Relaxed structures from a DFT study of Zn at the (11-24)[1-100] symmetric tilt grain boundary in hcp Ru

They can include metastable forms and reference structures, such as a clean host or a free molecule. Learned potentials proposed many of the starting structures, and made any amorphous part.

A periodic cell (119 Ru and 1 Zn atoms), relaxed in r2SCAN with the first 20 atoms held:
120
Lattice="4.6836 -6.8859 0 4.6836 6.8859 0 0 0 25.7668" pbc="T T T"
Ru 4.286 -2.728 0
Ru 2.739 0.715 0
Ru 7.423 0.715 0
Ru 4.286 4.158 0
Ru 5.076 -5.179 1.162
Ru 1.949 -1.736 1.162
Ru 6.634 -1.736 1.162
Ru 5.076 1.707 1.162
Ru 4.274 -0.718 1.78
Ru 2.751 2.725 1.78
Ru 7.434 2.725 1.78
Ru 4.275 6.168 1.78
Ru 4.274 -0.718 23.987
Ru 2.751 2.725 23.987
Ru 7.434 2.725 23.987
Ru 4.275 6.168 23.987
Ru 5.076 -5.179 24.605
Ru 1.949 -1.736 24.605
Ru 6.634 -1.736 24.605
Ru 5.076 1.707 24.605
Ru 5.043 -3.054 2.616
Ru 1.982 0.387 2.618
Ru 6.665 0.389 2.615
Ru 5.043 3.831 2.618
Ru 4.254 -5.437 3.558
Ru 2.77 -1.993 3.557
Ru 7.453 -1.996 3.559
Ru 4.255 1.448 3.559
Ru 5.072 -0.931 4.335
Ru 1.952 2.511 4.335
Ru 6.635 2.515 4.334
Ru 5.071 5.956 4.333
Ru 4.298 -3.317 5.187
Ru 2.725 0.126 5.189
Ru 7.408 0.127 5.185
Ru 4.299 3.569 5.187
Ru 5.079 -5.69 6.006
Ru 1.945 -2.25 6.011
Ru 6.629 -2.245 6.007
Ru 5.077 1.19 6.013
Ru 4.289 -1.198 6.876
Ru 2.731 2.243 6.873
Ru 7.42 2.244 6.871
Ru 4.288 5.686 6.873
Ru 5.063 -3.572 7.693
Ru 1.956 -0.13 7.693
Ru 6.638 -0.13 7.685
Ru 5.067 3.311 7.692
Ru 4.297 -5.955 8.542
Ru 7.415 -2.512 8.542
Ru 4.289 0.932 8.541
Ru 2.729 -2.511 8.55
Ru 5.111 -1.446 9.33
Ru 1.91 2.012 9.336
Ru 6.604 1.996 9.323
Ru 5.107 5.434 9.32
Ru 7.395 -0.382 10.225
Ru 4.315 -3.838 10.271
Ru 2.691 -0.387 10.261
Ru 4.319 3.046 10.269
Ru 5.081 -6.177 11.103
Ru 6.619 -2.761 11.081
Ru 1.918 -2.72 11.118
Ru 5.081 0.708 11.054
Ru 4.268 -1.724 11.727
Ru 2.735 1.722 11.725
Ru 7.407 1.736 11.728
Ru 4.289 5.177 11.73
Ru 5.094 -4.172 12.884
Ru 1.929 -0.711 12.885
Zn 6.607 -0.698 12.884
Ru 5.071 2.707 12.884
Ru 4.268 -1.721 14.04
Ru 2.738 1.722 14.041
Ru 7.409 1.736 14.039
Ru 4.293 5.179 14.037
Ru 5.081 -6.176 14.664
Ru 6.622 -2.76 14.687
Ru 1.922 -2.719 14.65
Ru 5.082 0.708 14.715
Ru 4.316 -3.837 15.497
Ru 2.693 -0.385 15.508
Ru 7.397 -0.381 15.542
Ru 4.32 3.046 15.499
Ru 5.112 -1.445 16.439
Ru 1.912 2.013 16.43
Ru 6.606 1.996 16.444
Ru 5.108 5.435 16.449
Ru 4.299 -5.954 17.226
Ru 2.731 -2.511 17.217
Ru 7.417 -2.512 17.225
Ru 4.291 0.932 17.228
Ru 5.063 -3.571 18.073
Ru 1.959 -0.13 18.074
Ru 6.641 -0.129 18.082
Ru 5.067 3.313 18.074
Ru 4.291 -1.198 18.892
Ru 2.732 2.244 18.894
Ru 7.421 2.244 18.896
Ru 4.29 5.686 18.895
Ru 5.08 -5.689 19.76
Ru 1.948 -2.25 19.756
Ru 6.631 -2.245 19.76
Ru 5.079 1.191 19.755
Ru 4.301 -3.318 20.582
Ru 2.725 0.126 20.578
Ru 7.409 0.127 20.582
Ru 4.302 3.568 20.582
Ru 5.074 -0.931 21.432
Ru 1.953 2.512 21.432
Ru 6.636 2.515 21.433
Ru 5.073 5.956 21.434
Ru 4.255 -5.437 22.208
Ru 2.771 -1.994 22.21
Ru 7.454 -1.996 22.209
Ru 4.256 1.448 22.208
Ru 1.982 0.387 23.149
Ru 5.045 -3.054 23.15
Ru 6.665 0.389 23.152
Ru 5.045 3.831 23.15

A periodic cell (119 Ru and 1 Zn atoms), relaxed in r2SCAN with the first 20 atoms held:
120
Lattice="4.6836 -6.8859 0 4.6836 6.8859 0 0 0 25.7668" pbc="T T T"
Ru 4.286 -2.728 0
Ru 2.739 0.715 0
Ru 7.423 0.715 0
Ru 4.286 4.158 0
Ru 5.076 -5.179 1.162
Ru 1.949 -1.736 1.162
Ru 6.634 -1.736 1.162
Ru 5.076 1.707 1.162
Ru 4.274 -0.718 1.78
Ru 2.751 2.725 1.78
Ru 7.434 2.725 1.78
Ru 4.275 6.168 1.78
Ru 4.274 -0.718 23.987
Ru 2.751 2.725 23.987
Ru 7.434 2.725 23.987
Ru 4.275 6.168 23.987
Ru 5.076 -5.179 24.605
Ru 1.949 -1.736 24.605
Ru 6.634 -1.736 24.605
Ru 5.076 1.707 24.605
Ru 5.045 -3.052 2.616
Ru 1.98 0.392 2.62
Ru 6.664 0.386 2.622
Ru 5.044 3.828 2.627
Ru 4.258 -5.436 3.56
Ru 2.771 -1.987 3.559
Ru 7.452 -1.985 3.562
Ru 4.252 1.456 3.561
Ru 5.077 -0.924 4.328
Ru 1.956 2.514 4.344
Ru 6.636 2.517 4.341
Ru 5.073 5.96 4.335
Ru 4.299 -3.307 5.189
Ru 2.717 0.125 5.183
Ru 7.414 0.131 5.18
Ru 4.301 3.576 5.195
Ru 5.081 -5.669 6.024
Ru 1.944 -2.248 6.017
Ru 6.629 -2.24 6.017
Ru 5.08 1.19 6.028
Ru 4.281 -1.167 6.832
Ru 2.731 2.257 6.87
Ru 7.43 2.259 6.874
Ru 4.292 5.701 6.877
Ru 5.072 -3.586 7.68
Ru 1.967 -0.125 7.705
Ru 6.647 -0.098 7.67
Ru 5.07 3.342 7.715
Ru 7.425 -2.523 8.544
Ru 4.292 0.973 8.519
Ru 4.288 -5.953 8.559
Ru 2.725 -2.517 8.562
Zn 5.117 -1.422 9.286
Ru 1.912 1.998 9.324
Ru 6.594 1.986 9.323
Ru 5.116 5.45 9.336
Ru 4.324 -3.828 10.295
Ru 2.698 -0.377 10.283
Ru 7.416 -0.376 10.29
Ru 4.338 3.057 10.273
Ru 5.095 -6.179 11.101
Ru 1.939 -2.716 11.117
Ru 6.632 -2.749 11.121
Ru 5.107 0.717 11.135
Ru 4.35 -1.675 11.697
Ru 2.742 1.757 11.727
Ru 7.419 1.757 11.724
Ru 4.292 5.169 11.732
Ru 5.082 -4.174 12.905
Ru 1.938 -0.712 12.912
Ru 6.644 -0.72 12.9
Ru 5.086 2.714 12.875
Ru 4.269 -1.741 14.021
Ru 2.734 1.718 14.05
Ru 7.422 1.719 14.048
Ru 4.29 5.166 14.053
Ru 5.092 -6.185 14.67
Ru 1.933 -2.742 14.656
Ru 6.618 -2.738 14.66
Ru 5.088 0.696 14.658
Ru 4.323 -3.846 15.503
Ru 2.705 -0.408 15.502
Ru 7.382 -0.406 15.505
Ru 4.32 3.038 15.5
Ru 5.107 -1.46 16.428
Ru 1.913 1.982 16.445
Ru 6.595 1.982 16.441
Ru 5.111 5.427 16.447
Ru 4.294 -5.966 17.222
Ru 2.729 -2.524 17.219
Ru 7.412 -2.523 17.22
Ru 4.294 0.918 17.217
Ru 5.066 -3.578 18.073
Ru 1.958 -0.137 18.074
Ru 6.639 -0.136 18.073
Ru 5.064 3.307 18.073
Ru 4.289 -1.207 18.887
Ru 2.736 2.237 18.893
Ru 7.418 2.235 18.892
Ru 4.288 5.679 18.893
Ru 5.078 -5.696 19.759
Ru 1.947 -2.255 19.758
Ru 6.631 -2.253 19.759
Ru 5.078 1.189 19.758
Ru 4.3 -3.325 20.578
Ru 2.724 0.118 20.577
Ru 7.408 0.119 20.578
Ru 4.301 3.561 20.578
Ru 5.072 -0.937 21.43
Ru 1.953 2.506 21.431
Ru 6.636 2.507 21.431
Ru 5.073 5.949 21.431
Ru 4.255 -5.443 22.208
Ru 2.77 -2.001 22.208
Ru 7.454 -2.001 22.208
Ru 4.255 1.442 22.207
Ru 5.045 -3.056 23.15
Ru 1.981 0.388 23.151
Ru 6.664 0.387 23.15
Ru 5.045 3.83 23.151

A periodic cell (119 Ru and 1 Zn atoms), relaxed in r2SCAN with the first 20 atoms held:
120
Lattice="4.6836 -6.8859 0 4.6836 6.8859 0 0 0 25.7668" pbc="T T T"
Ru 4.286 -2.728 0
Ru 2.739 0.715 0
Ru 7.423 0.715 0
Ru 4.286 4.158 0
Ru 5.076 -5.179 1.162
Ru 1.949 -1.736 1.162
Ru 6.634 -1.736 1.162
Ru 5.076 1.707 1.162
Ru 4.274 -0.718 1.78
Ru 2.751 2.725 1.78
Ru 7.434 2.725 1.78
Ru 4.275 6.168 1.78
Ru 4.274 -0.718 23.987
Ru 2.751 2.725 23.987
Ru 7.434 2.725 23.987
Ru 4.275 6.168 23.987
Ru 5.076 -5.179 24.605
Ru 1.949 -1.736 24.605
Ru 6.634 -1.736 24.605
Ru 5.076 1.707 24.605
Ru 5.044 -3.053 2.617
Ru 1.982 0.39 2.617
Ru 6.665 0.391 2.616
Ru 5.043 3.834 2.618
Ru 4.255 -5.434 3.556
Ru 2.77 -1.993 3.561
Ru 7.455 -1.989 3.559
Ru 4.258 1.449 3.562
Ru 5.075 -0.927 4.334
Ru 1.954 2.515 4.335
Ru 6.636 2.517 4.336
Ru 5.073 5.96 4.335
Ru 4.3 -3.313 5.191
Ru 2.727 0.13 5.189
Ru 7.411 0.122 5.197
Ru 4.299 3.568 5.197
Ru 5.081 -5.682 6.011
Ru 1.951 -2.241 6.012
Ru 6.629 -2.244 6.012
Ru 5.079 1.202 6.015
Ru 4.291 -1.194 6.879
Ru 2.738 2.252 6.865
Ru 7.423 2.253 6.871
Ru 4.292 5.696 6.875
Ru 5.062 -3.568 7.689
Ru 1.96 -0.12 7.698
Ru 6.646 -0.118 7.698
Ru 5.071 3.321 7.681
Ru 4.295 -5.959 8.559
Ru 2.736 -2.503 8.567
Ru 7.418 -2.517 8.558
Ru 4.294 0.933 8.563
Ru 5.111 -1.438 9.325
Ru 1.922 2.014 9.319
Ru 6.596 2.012 9.325
Ru 5.112 5.447 9.334
Ru 2.714 -0.41 10.237
Ru 4.325 3.087 10.217
Ru 4.341 -3.828 10.279
Ru 7.396 -0.343 10.277
Ru 5.038 -6.199 11.095
Ru 1.92 -2.717 11.125
Ru 6.609 -2.684 11.066
Ru 5.107 0.704 11.101
Ru 4.29 -1.704 11.719
Zn 2.717 1.739 11.682
Ru 7.414 1.769 11.732
Ru 4.268 5.157 11.717
Ru 5.117 -4.173 12.902
Ru 1.943 -0.693 12.919
Ru 6.634 -0.721 12.892
Ru 5.046 2.73 12.912
Ru 4.281 -1.718 14.043
Ru 7.418 1.733 14.045
Ru 4.292 5.164 14.044
Ru 2.714 1.725 14.061
Ru 5.091 0.708 14.647
Ru 5.087 -6.181 14.654
Ru 1.93 -2.736 14.655
Ru 6.617 -2.734 14.658
Ru 4.318 -3.837 15.508
Ru 2.693 -0.398 15.506
Ru 7.384 -0.399 15.502
Ru 4.323 3.038 15.504
Ru 5.109 -1.457 16.438
Ru 1.916 1.985 16.431
Ru 6.597 1.985 16.442
Ru 5.106 5.43 16.444
Ru 4.291 -5.967 17.219
Ru 2.728 -2.523 17.22
Ru 7.413 -2.521 17.218
Ru 4.298 0.921 17.218
Ru 5.068 -3.582 18.061
Ru 1.958 -0.135 18.071
Ru 6.639 -0.136 18.071
Ru 5.065 3.309 18.069
Ru 4.288 -1.201 18.892
Ru 2.734 2.237 18.889
Ru 7.418 2.238 18.892
Ru 4.287 5.682 18.892
Ru 5.079 -5.693 19.759
Ru 1.947 -2.251 19.759
Ru 6.63 -2.251 19.758
Ru 5.078 1.192 19.76
Ru 4.302 -3.323 20.575
Ru 2.724 0.12 20.577
Ru 7.407 0.122 20.579
Ru 4.3 3.563 20.578
Ru 5.072 -0.936 21.429
Ru 1.953 2.508 21.429
Ru 6.637 2.508 21.429
Ru 5.072 5.949 21.429
Ru 4.256 -5.443 22.206
Ru 2.77 -1.999 22.208
Ru 7.453 -2 22.207
Ru 4.255 1.443 22.208
Ru 1.98 0.388 23.15
Ru 6.664 0.387 23.149
Ru 5.045 3.83 23.15
Ru 5.045 -3.055 23.15

A periodic cell (119 Ru and 1 Zn atoms), relaxed in r2SCAN with the first 20 atoms held:
120
Lattice="4.6836 -6.8859 0 4.6836 6.8859 0 0 0 25.7668" pbc="T T T"
Ru 4.286 -2.728 0
Ru 2.739 0.715 0
Ru 7.423 0.715 0
Ru 4.286 4.158 0
Ru 5.076 -5.179 1.162
Ru 1.949 -1.736 1.162
Ru 6.634 -1.736 1.162
Ru 5.076 1.707 1.162
Ru 4.274 -0.718 1.78
Ru 2.751 2.725 1.78
Ru 7.434 2.725 1.78
Ru 4.275 6.168 1.78
Ru 4.274 -0.718 23.987
Ru 2.751 2.725 23.987
Ru 7.434 2.725 23.987
Ru 4.275 6.168 23.987
Ru 5.076 -5.179 24.605
Ru 1.949 -1.736 24.605
Ru 6.634 -1.736 24.605
Ru 5.076 1.707 24.605
Ru 5.046 -3.054 2.619
Ru 1.985 0.39 2.617
Ru 6.668 0.392 2.613
Ru 5.045 3.834 2.616
Ru 4.259 -5.431 3.555
Ru 2.775 -1.991 3.555
Ru 7.458 -1.994 3.557
Ru 4.261 1.452 3.555
Ru 5.08 -0.936 4.343
Ru 1.957 2.512 4.335
Ru 6.643 2.508 4.344
Ru 5.08 5.958 4.331
Ru 4.308 -3.315 5.19
Ru 2.733 0.129 5.188
Ru 7.418 0.127 5.186
Ru 4.31 3.572 5.187
Ru 5.085 -5.693 6.011
Ru 1.954 -2.244 6.003
Ru 6.64 -2.245 6.008
Ru 5.089 1.197 6.008
Ru 4.3 -1.188 6.868
Ru 7.429 2.249 6.871
Ru 2.746 2.251 6.866
Ru 4.309 5.694 6.86
Ru 5.083 -3.563 7.699
Ru 1.969 -0.116 7.703
Ru 6.655 -0.13 7.696
Ru 5.084 3.314 7.701
Ru 4.309 -5.953 8.549
Ru 2.745 -2.511 8.536
Ru 7.423 -2.494 8.511
Ru 4.31 0.949 8.539
Ru 5.128 -1.435 9.301
Ru 1.932 1.992 9.331
Ru 6.624 2.008 9.328
Ru 5.121 5.433 9.312
Ru 2.712 -0.404 10.237
Ru 7.401 -0.385 10.216
Ru 4.326 -3.826 10.264
Ru 4.347 3.05 10.274
Ru 5.117 -6.148 11.11
Ru 1.94 -2.74 11.099
Ru 5.121 0.707 11.107
Zn 6.656 -2.802 11.175
Ru 4.299 -1.684 11.726
Ru 2.78 1.66 11.719
Ru 7.44 1.717 11.721
Ru 4.315 5.232 11.724
Ru 1.953 -0.744 12.842
Ru 5.068 -4.162 12.943
Ru 6.626 -0.714 12.91
Ru 5.087 2.72 12.892
Ru 2.703 1.747 14.038
Ru 7.408 1.726 14.045
Ru 4.255 5.158 14.047
Ru 4.283 -1.726 14.05
Ru 5.079 -6.189 14.677
Ru 1.927 -2.738 14.665
Ru 6.608 -2.735 14.705
Ru 5.078 0.706 14.672
Ru 4.301 -3.846 15.519
Ru 2.691 -0.393 15.486
Ru 7.368 -0.397 15.512
Ru 4.308 3.041 15.508
Ru 1.904 1.992 16.448
Ru 6.584 1.991 16.445
Ru 5.102 5.43 16.439
Ru 5.098 -1.448 16.453
Ru 4.286 -5.966 17.224
Ru 2.717 -2.516 17.221
Ru 7.406 -2.517 17.231
Ru 4.28 0.924 17.222
Ru 5.056 -3.575 18.079
Ru 1.95 -0.13 18.076
Ru 6.633 -0.129 18.081
Ru 5.056 3.312 18.076
Ru 4.279 -1.202 18.896
Ru 2.728 2.242 18.896
Ru 7.412 2.241 18.893
Ru 4.282 5.684 18.895
Ru 5.072 -5.693 19.76
Ru 1.94 -2.25 19.761
Ru 6.623 -2.25 19.764
Ru 5.071 1.194 19.76
Ru 4.295 -3.321 20.581
Ru 2.718 0.122 20.58
Ru 7.403 0.123 20.582
Ru 4.295 3.565 20.581
Ru 5.068 -0.933 21.434
Ru 1.949 2.51 21.434
Ru 6.632 2.509 21.433
Ru 5.068 5.953 21.433
Ru 4.252 -5.441 22.209
Ru 2.767 -1.998 22.209
Ru 7.451 -1.998 22.21
Ru 4.252 1.444 22.208
Ru 5.043 -3.055 23.151
Ru 1.98 0.388 23.151
Ru 6.663 0.388 23.152
Ru 5.043 3.831 23.152

A periodic cell (119 Ru and 1 Zn atoms), relaxed in r2SCAN with the first 20 atoms held:
120
Lattice="4.6836 -6.8859 0 4.6836 6.8859 0 0 0 25.7668" pbc="T T T"
Ru 4.286 -2.728 0
Ru 2.739 0.715 0
Ru 7.423 0.715 0
Ru 4.286 4.158 0
Ru 5.076 -5.179 1.162
Ru 1.949 -1.736 1.162
Ru 6.634 -1.736 1.162
Ru 5.076 1.707 1.162
Ru 4.274 -0.718 1.78
Ru 2.751 2.725 1.78
Ru 7.434 2.725 1.78
Ru 4.275 6.168 1.78
Ru 4.274 -0.718 23.987
Ru 2.751 2.725 23.987
Ru 7.434 2.725 23.987
Ru 4.275 6.168 23.987
Ru 5.076 -5.179 24.605
Ru 1.949 -1.736 24.605
Ru 6.634 -1.736 24.605
Ru 5.076 1.707 24.605
Ru 5.045 -3.053 2.614
Ru 1.982 0.39 2.614
Ru 6.667 0.389 2.616
Ru 5.044 3.833 2.612
Ru 4.26 -5.442 3.565
Ru 2.771 -2.001 3.563
Ru 7.457 -1.998 3.559
Ru 4.256 1.445 3.559
Ru 5.076 -0.934 4.335
Ru 1.959 2.508 4.338
Ru 6.639 2.507 4.337
Ru 5.074 5.952 4.339
Ru 4.303 -3.322 5.192
Ru 2.73 0.119 5.186
Ru 7.412 0.118 5.185
Ru 4.305 3.564 5.194
Ru 5.086 -5.695 6.008
Ru 1.951 -2.248 6.009
Ru 6.635 -2.249 6.009
Ru 5.077 1.196 6.005
Ru 4.292 -1.204 6.878
Ru 7.428 2.236 6.878
Ru 2.743 2.253 6.892
Ru 4.296 5.684 6.878
Ru 5.076 -3.572 7.69
Ru 1.971 -0.129 7.692
Ru 6.641 -0.111 7.668
Ru 5.07 3.311 7.691
Ru 4.305 -5.95 8.522
Ru 2.745 -2.506 8.563
Ru 7.425 -2.533 8.551
Ru 4.307 0.918 8.555
Ru 5.101 -1.465 9.332
Ru 1.912 1.983 9.332
Ru 6.604 2.007 9.308
Ru 5.137 5.413 9.33
Zn 7.391 -0.385 10.192
Ru 4.338 -3.846 10.27
Ru 2.702 -0.406 10.272
Ru 4.339 3.027 10.258
Ru 5.109 -6.181 11.116
Ru 1.932 -2.738 11.134
Ru 5.075 0.681 11.134
Ru 6.652 -2.733 11.2
Ru 4.288 -1.731 11.726
Ru 2.747 1.708 11.713
Ru 7.427 1.711 11.706
Ru 4.243 5.135 11.71
Ru 5.08 -4.16 12.885
Ru 1.936 -0.721 12.892
Ru 6.624 -0.709 12.919
Ru 5.076 2.745 12.878
Ru 2.72 1.74 14.044
Ru 7.399 1.737 14.024
Ru 4.278 5.191 14.042
Ru 4.281 -1.708 14.053
Ru 5.083 -6.172 14.656
Ru 1.926 -2.725 14.66
Ru 6.607 -2.725 14.67
Ru 5.076 0.723 14.657
Ru 4.308 -3.839 15.497
Ru 2.693 -0.386 15.503
Ru 7.381 -0.385 15.514
Ru 4.315 3.058 15.5
Ru 5.1 -1.447 16.446
Ru 1.904 1.998 16.444
Ru 6.59 1.995 16.435
Ru 5.102 5.439 16.442
Ru 4.288 -5.956 17.217
Ru 2.724 -2.513 17.221
Ru 7.407 -2.514 17.22
Ru 4.287 0.932 17.219
Ru 5.057 -3.567 18.07
Ru 1.953 -0.126 18.071
Ru 6.635 -0.127 18.071
Ru 5.06 3.319 18.071
Ru 4.283 -1.196 18.893
Ru 2.729 2.246 18.893
Ru 7.412 2.246 18.892
Ru 4.283 5.689 18.892
Ru 5.074 -5.687 19.759
Ru 1.943 -2.245 19.759
Ru 6.626 -2.246 19.759
Ru 5.074 1.198 19.758
Ru 4.298 -3.318 20.578
Ru 2.72 0.126 20.577
Ru 7.404 0.126 20.577
Ru 4.298 3.568 20.578
Ru 5.069 -0.931 21.43
Ru 1.95 2.512 21.43
Ru 6.634 2.511 21.43
Ru 5.07 5.954 21.43
Ru 4.253 -5.439 22.207
Ru 2.768 -1.996 22.208
Ru 7.452 -1.996 22.208
Ru 4.253 1.447 22.208
Ru 5.044 -3.054 23.15
Ru 5.043 3.832 23.15
Ru 1.98 0.389 23.151
Ru 6.664 0.389 23.151

A periodic cell (120 Ru and 1 Zn atoms), relaxed in r2SCAN with the first 20 atoms held:
121
Lattice="4.6836 -6.8859 0 4.6836 6.8859 0 0 0 25.7668" pbc="T T T"
Ru 4.286 -2.728 0
Ru 2.739 0.715 0
Ru 7.423 0.715 0
Ru 4.286 4.158 0
Ru 5.076 -5.179 1.162
Ru 1.949 -1.736 1.162
Ru 6.634 -1.736 1.162
Ru 5.076 1.707 1.162
Ru 4.274 -0.718 1.78
Ru 2.751 2.725 1.78
Ru 7.434 2.725 1.78
Ru 4.275 6.168 1.78
Ru 4.274 -0.718 23.987
Ru 2.751 2.725 23.987
Ru 7.434 2.725 23.987
Ru 4.275 6.168 23.987
Ru 5.076 -5.179 24.605
Ru 1.949 -1.736 24.605
Ru 6.634 -1.736 24.605
Ru 5.076 1.707 24.605
Ru 5.043 -3.055 2.606
Ru 1.982 0.388 2.604
Ru 6.665 0.387 2.606
Ru 5.044 3.83 2.607
Ru 4.255 -5.441 3.543
Ru 2.772 -1.998 3.544
Ru 7.456 -1.999 3.543
Ru 4.255 1.446 3.544
Ru 5.074 -0.93 4.313
Ru 1.953 2.51 4.315
Ru 6.636 2.509 4.319
Ru 5.074 5.952 4.315
Ru 4.299 -3.322 5.166
Ru 2.725 0.121 5.16
Ru 7.41 0.123 5.165
Ru 4.303 3.567 5.166
Ru 5.081 -5.692 5.982
Ru 1.945 -2.254 5.983
Ru 6.628 -2.253 5.976
Ru 5.079 1.192 5.984
Ru 4.283 -1.203 6.832
Ru 2.736 2.238 6.834
Ru 7.422 2.235 6.848
Ru 4.296 5.691 6.833
Ru 5.07 -3.575 7.655
Ru 1.963 -0.141 7.652
Ru 6.641 -0.132 7.657
Ru 5.067 3.311 7.67
Ru 4.301 -5.964 8.518
Ru 2.732 -2.532 8.499
Ru 7.428 -2.526 8.455
Ru 4.29 0.944 8.515
Ru 5.066 -1.422 9.258
Ru 1.934 1.986 9.284
Ru 6.6 1.979 9.301
Ru 5.125 5.424 9.271
Ru 4.307 -3.829 10.226
Ru 2.71 -0.43 10.215
Ru 7.396 -0.398 10.212
Ru 4.323 3.049 10.252
Ru 6.558 -2.737 10.82
Ru 5.116 -6.153 11.062
Ru 1.951 -2.764 11.052
Ru 5.106 0.698 11.087
Ru 4.305 -1.72 11.707
Ru 2.75 1.613 11.681
Ru 7.445 1.703 11.703
Ru 4.394 5.276 11.678
Ru 5.069 -4.182 12.884
Ru 1.979 -0.748 12.884
Ru 6.614 -0.702 12.884
Ru 5.176 2.684 12.884
Zn 2.893 3.759 12.883
Ru 4.305 -1.718 14.06
Ru 2.75 1.614 14.085
Ru 7.445 1.705 14.063
Ru 4.392 5.278 14.09
Ru 5.115 -6.151 14.708
Ru 1.953 -2.763 14.715
Ru 5.106 0.7 14.682
Ru 6.561 -2.734 14.947
Ru 4.308 -3.827 15.541
Ru 4.322 3.051 15.517
Ru 2.711 -0.428 15.552
Ru 7.397 -0.395 15.556
Ru 5.067 -1.42 16.509
Ru 1.935 1.988 16.482
Ru 6.601 1.981 16.465
Ru 5.126 5.426 16.496
Ru 4.301 -5.963 17.25
Ru 2.733 -2.531 17.268
Ru 7.428 -2.525 17.312
Ru 4.29 0.945 17.253
Ru 5.069 -3.573 18.111
Ru 1.965 -0.14 18.115
Ru 6.643 -0.13 18.11
Ru 5.067 3.313 18.097
Ru 4.284 -1.203 18.936
Ru 2.736 2.238 18.933
Ru 7.422 2.235 18.919
Ru 4.297 5.691 18.934
Ru 5.081 -5.69 19.785
Ru 1.947 -2.253 19.784
Ru 6.629 -2.252 19.791
Ru 5.08 1.192 19.782
Ru 4.301 -3.323 20.603
Ru 2.725 0.121 20.607
Ru 7.409 0.123 20.602
Ru 4.305 3.566 20.603
Ru 6.637 2.51 21.448
Ru 5.075 -0.93 21.454
Ru 1.954 2.511 21.452
Ru 5.075 5.952 21.451
Ru 4.256 -5.442 22.223
Ru 2.772 -1.999 22.224
Ru 7.457 -1.998 22.224
Ru 4.256 1.445 22.222
Ru 5.045 -3.056 23.161
Ru 1.982 0.388 23.162
Ru 6.665 0.388 23.162
Ru 5.045 3.83 23.16

A slab (119 Ru and 1 Zn atoms, net moment 6.4 μB), relaxed in r2SCAN with the first 20 atoms held:
120
Lattice="4.6836 -6.8859 0 4.6836 6.8859 0 0 0 37.31" pbc="T T F"
Ru 4.282 -0.715 16.455
Ru 2.748 2.728 16.455
Ru 7.431 2.728 16.455
Ru 4.282 6.171 16.455
Ru 5.079 -5.176 17.073
Ru 1.951 -1.733 17.073
Ru 6.635 -1.733 17.073
Ru 5.079 1.71 17.073
Ru 4.288 -2.728 18.237
Ru 2.741 0.715 18.237
Ru 7.425 0.715 18.237
Ru 4.289 4.158 18.237
Ru 5.077 -5.18 19.399
Ru 1.953 -1.737 19.399
Ru 6.638 -1.737 19.399
Ru 5.076 1.706 19.399
Ru 4.279 -0.718 20.015
Ru 2.751 2.725 20.015
Ru 7.434 2.725 20.015
Ru 4.279 6.168 20.015
Ru 4.287 -1.722 6.493
Ru 2.743 1.72 6.493
Ru 7.427 1.72 6.493
Ru 4.287 5.163 6.493
Ru 5.059 -6.206 7.266
Ru 1.97 -2.763 7.266
Ru 6.654 -2.763 7.266
Ru 5.059 0.68 7.266
Ru 4.314 -3.807 7.983
Ru 2.715 -0.365 7.982
Ru 7.399 -0.365 7.982
Ru 4.314 3.079 7.983
Ru 5.087 -1.439 8.864
Ru 1.944 2.005 8.864
Ru 6.628 2.005 8.864
Ru 5.087 5.447 8.864
Ru 4.294 -5.95 9.701
Ru 2.736 -2.508 9.701
Ru 7.42 -2.508 9.701
Ru 4.294 0.935 9.701
Ru 5.073 -3.574 10.542
Ru 1.957 -0.13 10.541
Ru 6.641 -0.13 10.542
Ru 5.073 3.312 10.542
Ru 4.295 -1.191 11.364
Ru 2.735 2.251 11.365
Ru 7.418 2.251 11.365
Ru 4.295 5.694 11.364
Ru 5.086 -5.691 12.215
Ru 1.944 -2.248 12.215
Ru 6.628 -2.248 12.215
Ru 5.086 1.194 12.215
Ru 4.302 -3.311 13.053
Ru 2.728 0.132 13.053
Ru 7.412 0.132 13.053
Ru 4.301 3.574 13.053
Ru 5.075 -0.923 13.898
Ru 1.955 2.521 13.898
Ru 6.639 2.52 13.898
Ru 5.075 5.963 13.898
Ru 4.259 -5.429 14.676
Ru 2.771 -1.987 14.677
Ru 7.455 -1.987 14.677
Ru 4.259 1.457 14.677
Ru 5.048 -3.056 15.612
Ru 1.982 0.387 15.612
Ru 6.666 0.386 15.612
Ru 5.048 3.83 15.612
Ru 5.047 -3.055 20.858
Ru 1.983 0.385 20.859
Ru 6.667 0.388 20.855
Ru 5.046 3.831 20.856
Ru 4.259 -5.435 21.795
Ru 2.773 -1.99 21.794
Ru 7.454 -1.992 21.796
Ru 4.261 1.45 21.797
Ru 5.075 -0.932 22.578
Ru 1.956 2.512 22.579
Ru 6.638 2.515 22.574
Ru 5.076 5.956 22.574
Ru 4.304 -3.316 23.426
Ru 2.728 0.129 23.427
Ru 7.409 0.13 23.423
Ru 4.304 3.571 23.421
Ru 5.086 -5.682 24.242
Ru 1.946 -2.246 24.248
Ru 6.63 -2.237 24.244
Ru 5.086 1.199 24.249
Ru 4.301 -1.197 25.117
Ru 2.735 2.248 25.111
Ru 7.417 2.247 25.108
Ru 4.294 5.689 25.106
Ru 5.078 -3.586 25.943
Ru 1.956 -0.131 25.935
Ru 6.633 -0.135 25.935
Ru 5.079 3.302 25.936
Ru 4.302 -5.957 26.763
Ru 2.728 -2.51 26.771
Ru 7.411 -2.508 26.782
Ru 4.299 0.927 26.763
Ru 5.086 -1.441 27.617
Ru 1.952 2.014 27.618
Ru 6.633 1.995 27.616
Ru 5.085 5.442 27.593
Ru 4.288 -3.838 28.442
Ru 7.424 -0.354 28.432
Ru 4.287 3.065 28.447
Ru 2.741 -0.378 28.452
Ru 5.056 -6.192 29.305
Ru 6.663 -2.768 29.324
Ru 1.957 -2.736 29.321
Ru 5.058 0.703 29.287
Ru 4.274 -1.756 30.048
Ru 4.342 5.18 30.01
Ru 2.728 1.741 30.068
Ru 7.392 1.792 30.06
Ru 5.09 -4.131 30.801
Ru 1.951 -0.645 30.82
Ru 5.082 2.774 30.812
Zn 6.587 -0.68 30.885
